Relaxed structures from a DFT study of Al(C2H5)Cp adsorbed on Al-terminated γ-TiAl(110)

They can include metastable forms and reference structures, such as a clean host or a free molecule. Learned potentials proposed many of the starting structures, and made any amorphous part.

A slab (Al49C7H10Ti36), relaxed in rev-vdW-DF2 with the first 48 atoms held:
102
Lattice="12.1905 0 0 -4.0635 11.2331 0 0 0 25" pbc="T T F"
Al 0 1.404 6
Al 4.064 1.404 6
Al 8.127 1.404 6
Al 0 4.212 6
Al 4.064 4.212 6
Al 8.127 4.212 6
Al 0 7.021 6
Al 4.064 7.021 6
Al 8.127 7.021 6
Al 0 9.829 6
Al 4.064 9.829 6
Al 8.127 9.829 6
Ti 2.032 0 7.404
Ti 6.095 0 7.404
Ti 10.159 0 7.404
Ti 2.032 2.808 7.404
Ti 6.095 2.808 7.404
Ti 10.159 2.808 7.404
Ti -2.032 5.617 7.404
Ti 2.032 5.617 7.404
Ti 6.095 5.617 7.404
Ti -2.032 8.425 7.404
Ti 2.032 8.425 7.404
Ti 6.095 8.425 7.404
Al 0 1.404 8.808
Al 4.064 1.404 8.808
Al 8.127 1.404 8.808
Al 0 4.212 8.808
Al 4.064 4.212 8.808
Al 8.127 4.212 8.808
Al 0 7.021 8.808
Al 4.064 7.021 8.808
Al 8.127 7.021 8.808
Al 0 9.829 8.808
Al 4.064 9.829 8.808
Al 8.127 9.829 8.808
Ti 2.032 0 10.212
Ti 6.095 0 10.212
Ti 10.159 0 10.212
Ti 2.032 2.808 10.212
Ti 6.095 2.808 10.212
Ti 10.159 2.808 10.212
Ti -2.032 5.617 10.212
Ti 2.032 5.617 10.212
Ti 6.095 5.617 10.212
Ti -2.032 8.425 10.212
Ti 2.032 8.425 10.212
Ti 6.095 8.425 10.212
Al 0 1.412 11.635
Al 4.062 1.409 11.631
Al 8.125 1.388 11.635
Al 0.003 4.219 11.646
Al 4.063 4.224 11.633
Al 8.13 4.2 11.625
Al 0.005 7.014 11.642
Al 4.059 7.033 11.638
Al 8.134 7.013 11.615
Al -0.001 9.826 11.633
Al 8.133 9.842 11.619
Al 4.047 9.813 11.653
Ti 2.036 0.017 13.028
Ti 2.037 2.835 13.048
Ti 6.109 2.792 13.031
Ti 10.145 2.794 13.045
Ti 6.127 5.615 13.029
Ti 10.139 5.602 13.044
Ti -2.054 8.425 13.005
Ti 6.17 8.427 13.03
Ti 1.998 11.218 13.049
Ti 2.039 5.645 13.097
Ti 1.954 8.414 13.148
Ti 6.104 11.218 13.057
Al 4.058 1.417 14.342
Al 4.094 4.209 14.337
Al 4.085 9.802 14.35
Al 0.009 1.409 14.356
Al 8.121 1.376 14.363
Al -0.021 4.21 14.368
Al 8.126 4.197 14.361
Al -0.101 6.998 14.427
Al 4.196 6.998 14.372
Al 8.137 7.016 14.361
Al 8.158 9.836 14.355
Al -0.064 9.843 14.458
Al 2.218 7.992 15.754
H 4.757 6.836 16.411
H -1.546 10.32 16.614
C 3.762 7.09 16.846
H -1.956 7.66 16.803
C -0.784 9.577 16.843
H 2.952 5.061 17.008
C -1.015 8.169 16.998
C 0.538 9.848 17.222
H 1.012 10.828 17.255
C 0.158 7.578 17.457
H 4.039 7.938 17.504
C 1.176 8.61 17.562
C 3.304 5.875 17.665
H 0.285 6.529 17.72
H 2.034 8.552 18.233
H 4.115 5.467 18.291
H 2.472 6.128 18.339

A slab (Al49C7H10Ti36), relaxed in rev-vdW-DF2 with the first 48 atoms held:
102
Lattice="12.1905 0 0 -4.0635 11.2331 0 0 0 25" pbc="T T F"
Al 0 1.404 6
Al 4.064 1.404 6
Al 8.127 1.404 6
Al 0 4.212 6
Al 4.064 4.212 6
Al 8.127 4.212 6
Al 0 7.021 6
Al 4.064 7.021 6
Al 8.127 7.021 6
Al 0 9.829 6
Al 4.064 9.829 6
Al 8.127 9.829 6
Ti 2.032 0 7.404
Ti 6.095 0 7.404
Ti 10.159 0 7.404
Ti 2.032 2.808 7.404
Ti 6.095 2.808 7.404
Ti 10.159 2.808 7.404
Ti -2.032 5.617 7.404
Ti 2.032 5.617 7.404
Ti 6.095 5.617 7.404
Ti -2.032 8.425 7.404
Ti 2.032 8.425 7.404
Ti 6.095 8.425 7.404
Al 0 1.404 8.808
Al 4.064 1.404 8.808
Al 8.127 1.404 8.808
Al 0 4.212 8.808
Al 4.064 4.212 8.808
Al 8.127 4.212 8.808
Al 0 7.021 8.808
Al 4.064 7.021 8.808
Al 8.127 7.021 8.808
Al 0 9.829 8.808
Al 4.064 9.829 8.808
Al 8.127 9.829 8.808
Ti 2.032 0 10.212
Ti 6.095 0 10.212
Ti 10.159 0 10.212
Ti 2.032 2.808 10.212
Ti 6.095 2.808 10.212
Ti 10.159 2.808 10.212
Ti -2.032 5.617 10.212
Ti 2.032 5.617 10.212
Ti 6.095 5.617 10.212
Ti -2.032 8.425 10.212
Ti 2.032 8.425 10.212
Ti 6.095 8.425 10.212
Al -0.002 1.413 11.633
Al 4.066 1.394 11.627
Al 8.132 1.412 11.646
Al -0.003 4.223 11.649
Al 4.067 4.203 11.62
Al 8.132 4.206 11.641
Al -0.013 7.009 11.644
Al 4.068 7.03 11.62
Al 8.124 7.018 11.631
Al 0 9.816 11.634
Al 4.064 9.836 11.634
Al 8.123 9.832 11.633
Ti 10.16 0.023 13.047
Ti 2.053 2.804 13.039
Ti 6.078 2.798 13.047
Ti 2.096 5.613 13.035
Ti 6.071 5.614 13.009
Ti -2.062 8.414 13.04
Ti 6.094 8.435 13.034
Ti -2.018 11.215 13.033
Ti 2.023 11.222 13.044
Ti 10.173 2.839 13.104
Ti 10.096 5.611 13.12
Ti 2.045 8.411 13.052
Al 0.022 1.384 14.333
Al 0.026 7.006 14.332
Al 8.118 9.829 14.347
Al 4.064 1.389 14.362
Al 8.111 1.407 14.368
Al 4.07 4.206 14.367
Al 8.033 4.198 14.423
Al 4.086 7.024 14.356
Al 8.073 7.028 14.428
Al -0.001 9.802 14.36
Al 4.07 9.833 14.357
Al 0.159 4.183 14.453
Al -1.813 5.228 15.691
H 0.492 3.435 16.503
H 6.46 7.152 16.713
C -0.169 4.288 16.76
H 6.388 4.463 16.918
H 1.561 5.602 16.895
C 7.313 6.513 16.937
C 7.269 5.085 17.063
C 8.606 6.945 17.233
H 8.953 7.976 17.263
H -0.892 3.787 17.434
C 8.533 4.64 17.446
C 0.68 5.333 17.499
C 9.422 5.79 17.512
H 8.806 3.611 17.681
H 0.139 6.277 17.686
H -1.896 5.837 18.167
H 1.04 4.964 18.473

A slab (Al49C7H10Ti36), relaxed in rev-vdW-DF2 with the first 48 atoms held:
102
Lattice="12.1905 0 0 -4.0635 11.2331 0 0 0 25" pbc="T T F"
Al 0 1.404 6
Al 4.064 1.404 6
Al 8.127 1.404 6
Al 0 4.212 6
Al 4.064 4.212 6
Al 8.127 4.212 6
Al 0 7.021 6
Al 4.064 7.021 6
Al 8.127 7.021 6
Al 0 9.829 6
Al 4.064 9.829 6
Al 8.127 9.829 6
Ti 2.032 0 7.404
Ti 6.095 0 7.404
Ti 10.159 0 7.404
Ti 2.032 2.808 7.404
Ti 6.095 2.808 7.404
Ti 10.159 2.808 7.404
Ti -2.032 5.617 7.404
Ti 2.032 5.617 7.404
Ti 6.095 5.617 7.404
Ti -2.032 8.425 7.404
Ti 2.032 8.425 7.404
Ti 6.095 8.425 7.404
Al 0 1.404 8.808
Al 4.064 1.404 8.808
Al 8.127 1.404 8.808
Al 0 4.212 8.808
Al 4.064 4.212 8.808
Al 8.127 4.212 8.808
Al 0 7.021 8.808
Al 4.064 7.021 8.808
Al 8.127 7.021 8.808
Al 0 9.829 8.808
Al 4.064 9.829 8.808
Al 8.127 9.829 8.808
Ti 2.032 0 10.212
Ti 6.095 0 10.212
Ti 10.159 0 10.212
Ti 2.032 2.808 10.212
Ti 6.095 2.808 10.212
Ti 10.159 2.808 10.212
Ti -2.032 5.617 10.212
Ti 2.032 5.617 10.212
Ti 6.095 5.617 10.212
Ti -2.032 8.425 10.212
Ti 2.032 8.425 10.212
Ti 6.095 8.425 10.212
Al -0.002 1.413 11.632
Al 4.066 1.394 11.627
Al 8.132 1.413 11.646
Al -0.003 4.223 11.649
Al 4.067 4.203 11.62
Al 8.132 4.206 11.642
Al -0.013 7.009 11.645
Al 4.068 7.03 11.62
Al 8.124 7.019 11.631
Al 0.001 9.817 11.634
Al 4.064 9.836 11.634
Al 8.123 9.832 11.632
Ti 10.159 0.023 13.046
Ti 2.052 2.804 13.04
Ti 6.078 2.799 13.048
Ti 2.096 5.613 13.036
Ti 6.071 5.614 13.011
Ti -2.063 8.415 13.039
Ti 6.094 8.435 13.033
Ti -2.017 11.216 13.032
Ti 2.024 11.223 13.045
Ti 10.174 2.84 13.104
Ti 10.097 5.612 13.118
Ti 2.046 8.411 13.052
Al 0.022 1.383 14.331
Al 0.026 7.007 14.332
Al 8.118 9.831 14.344
Al 4.064 1.39 14.363
Al 8.112 1.408 14.369
Al 4.07 4.206 14.368
Al 8.034 4.2 14.419
Al 4.088 7.024 14.358
Al 8.073 7.03 14.431
Al -0.001 9.802 14.359
Al 4.07 9.833 14.357
Al 0.161 4.182 14.459
Al -1.813 5.229 15.687
H 0.48 3.401 16.506
H 6.535 7.28 16.713
C -0.168 4.267 16.752
H 6.362 4.598 16.936
H 1.586 5.546 16.906
C 7.365 6.61 16.933
C 7.266 5.186 17.078
C 8.675 6.995 17.224
H 9.062 8.012 17.238
H -0.908 3.781 17.419
C 8.512 4.697 17.461
C 0.689 5.302 17.497
C 9.447 5.813 17.512
H 8.746 3.661 17.705
H 0.165 6.258 17.665
H -1.871 5.832 18.167
H 1.024 4.935 18.481

A slab (Al49C7H10Ti36), relaxed in rev-vdW-DF2 with the first 48 atoms held:
102
Lattice="12.1905 0 0 -4.0635 11.2331 0 0 0 25" pbc="T T F"
Al 0 1.404 6
Al 4.064 1.404 6
Al 8.127 1.404 6
Al 0 4.212 6
Al 4.064 4.212 6
Al 8.127 4.212 6
Al 0 7.021 6
Al 4.064 7.021 6
Al 8.127 7.021 6
Al 0 9.829 6
Al 4.064 9.829 6
Al 8.127 9.829 6
Ti 2.032 0 7.404
Ti 6.095 0 7.404
Ti 10.159 0 7.404
Ti 2.032 2.808 7.404
Ti 6.095 2.808 7.404
Ti 10.159 2.808 7.404
Ti -2.032 5.617 7.404
Ti 2.032 5.617 7.404
Ti 6.095 5.617 7.404
Ti -2.032 8.425 7.404
Ti 2.032 8.425 7.404
Ti 6.095 8.425 7.404
Al 0 1.404 8.808
Al 4.064 1.404 8.808
Al 8.127 1.404 8.808
Al 0 4.212 8.808
Al 4.064 4.212 8.808
Al 8.127 4.212 8.808
Al 0 7.021 8.808
Al 4.064 7.021 8.808
Al 8.127 7.021 8.808
Al 0 9.829 8.808
Al 4.064 9.829 8.808
Al 8.127 9.829 8.808
Ti 2.032 0 10.212
Ti 6.095 0 10.212
Ti 10.159 0 10.212
Ti 2.032 2.808 10.212
Ti 6.095 2.808 10.212
Ti 10.159 2.808 10.212
Ti -2.032 5.617 10.212
Ti 2.032 5.617 10.212
Ti 6.095 5.617 10.212
Ti -2.032 8.425 10.212
Ti 2.032 8.425 10.212
Ti 6.095 8.425 10.212
Al 0.013 1.417 11.633
Al 4.055 1.406 11.605
Al 8.12 1.391 11.642
Al -0.006 4.213 11.648
Al 4.066 4.243 11.617
Al 8.125 4.19 11.635
Al -0.013 7.012 11.646
Al 4.078 7.049 11.641
Al 8.124 7.011 11.631
Al -0.015 9.797 11.622
Al 8.137 9.839 11.629
Al 4.074 9.84 11.652
Ti 10.23 0.011 13.029
Ti 2.096 2.85 13.019
Ti 6.021 2.818 13.004
Ti 6.11 5.64 13.029
Ti -1.991 11.221 13.003
Ti 1.926 11.205 13.025
Ti 10.156 2.765 13.104
Ti 2.058 5.649 13.051
Ti 10.111 5.58 13.063
Ti -2.111 8.406 13.066
Ti 2.027 8.433 13.075
Ti 6.16 8.466 13.068
Al 0.179 1.445 14.341
Al 7.921 1.419 14.325
Al 8.079 4.171 14.343
Al 4.043 1.407 14.355
Al 0.03 4.219 14.355
Al 4.08 4.254 14.359
Al -0.038 7.007 14.351
Al 4.112 7.065 14.377
Al -0.051 9.796 14.352
Al 4.037 9.882 14.362
Al 8.13 7.001 14.562
Al 8.252 9.868 14.569
Al 10.114 0.595 15.557
C 7.79 7.255 16.808
C 7.274 8.58 16.832
H 6.219 8.843 16.791
H 7.187 6.356 16.938
C 8.37 9.479 16.927
H -2.286 6.505 17.021
C 9.219 7.349 16.977
C -2.626 8.695 17.039
H -1.618 9.095 17.129
H 8.3 10.54 17.169
C 10.053 0.85 17.529
H 10.878 2.884 17.58
H 9.019 1.15 17.777
H -0.1 1.624 17.848
H 6.148 11.115 18.033
C 11.043 1.902 18.054
H 10.952 2.043 19.143

A slab (Al49C7H10Ti36), relaxed in rev-vdW-DF2 with the first 48 atoms held:
102
Lattice="12.1905 0 0 -4.0635 11.2331 0 0 0 25" pbc="T T F"
Al 0 1.404 6
Al 4.064 1.404 6
Al 8.127 1.404 6
Al 0 4.212 6
Al 4.064 4.212 6
Al 8.127 4.212 6
Al 0 7.021 6
Al 4.064 7.021 6
Al 8.127 7.021 6
Al 0 9.829 6
Al 4.064 9.829 6
Al 8.127 9.829 6
Ti 2.032 0 7.404
Ti 6.095 0 7.404
Ti 10.159 0 7.404
Ti 2.032 2.808 7.404
Ti 6.095 2.808 7.404
Ti 10.159 2.808 7.404
Ti -2.032 5.617 7.404
Ti 2.032 5.617 7.404
Ti 6.095 5.617 7.404
Ti -2.032 8.425 7.404
Ti 2.032 8.425 7.404
Ti 6.095 8.425 7.404
Al 0 1.404 8.808
Al 4.064 1.404 8.808
Al 8.127 1.404 8.808
Al 0 4.212 8.808
Al 4.064 4.212 8.808
Al 8.127 4.212 8.808
Al 0 7.021 8.808
Al 4.064 7.021 8.808
Al 8.127 7.021 8.808
Al 0 9.829 8.808
Al 4.064 9.829 8.808
Al 8.127 9.829 8.808
Ti 2.032 0 10.212
Ti 6.095 0 10.212
Ti 10.159 0 10.212
Ti 2.032 2.808 10.212
Ti 6.095 2.808 10.212
Ti 10.159 2.808 10.212
Ti -2.032 5.617 10.212
Ti 2.032 5.617 10.212
Ti 6.095 5.617 10.212
Ti -2.032 8.425 10.212
Ti 2.032 8.425 10.212
Ti 6.095 8.425 10.212
Al -0.005 1.394 11.648
Al 4.067 1.414 11.62
Al 8.133 1.41 11.642
Al -0.007 4.205 11.633
Al 4.068 4.219 11.628
Al 8.134 4.207 11.645
Al -0.005 7.016 11.632
Al 4.065 7.024 11.631
Al 8.128 7.025 11.637
Al 0.001 9.821 11.62
Al 4.064 9.833 11.633
Al 8.115 9.839 11.644
Ti 2.091 0.005 13.033
Ti 6.067 0.003 13.012
Ti 2.049 2.813 13.041
Ti 6.086 2.817 13.047
Ti 2.037 5.62 13.031
Ti 6.1 5.627 13.043
Ti 10.155 5.609 13.05
Ti 2.027 8.423 13.033
Ti 6.075 8.433 13.042
Ti 10.102 0.005 13.12
Ti 10.167 2.78 13.102
Ti -2.025 8.432 13.051
Al 0.014 4.236 14.332
Al 4.054 7.023 14.348
Al 8.155 9.838 14.334
Al 4.069 1.413 14.367
Al 8.036 1.419 14.423
Al 4.067 4.221 14.359
Al 8.116 4.213 14.373
Al 0.006 7.024 14.353
Al 8.128 7.037 14.363
Al 0.015 9.828 14.356
Al 4.013 9.824 14.424
Al 0.154 1.433 14.454
Al 10.376 0.381 15.691
H 0.478 2.195 16.505
H 2.387 9.706 16.71
C -0.174 1.334 16.758
H 1.568 0.035 16.891
H 6.401 1.161 16.928
C 3.245 10.337 16.937
C 7.277 0.531 17.069
C 4.535 9.892 17.227
H 4.873 8.858 17.253
H 11.288 1.826 17.433
C 0.685 0.295 17.496
C 8.545 0.963 17.451
C 5.362 11.038 17.51
H 8.827 1.988 17.691
H 8.279 10.58 17.682
H 6.235 10.982 18.163
H 1.041 0.667 18.471
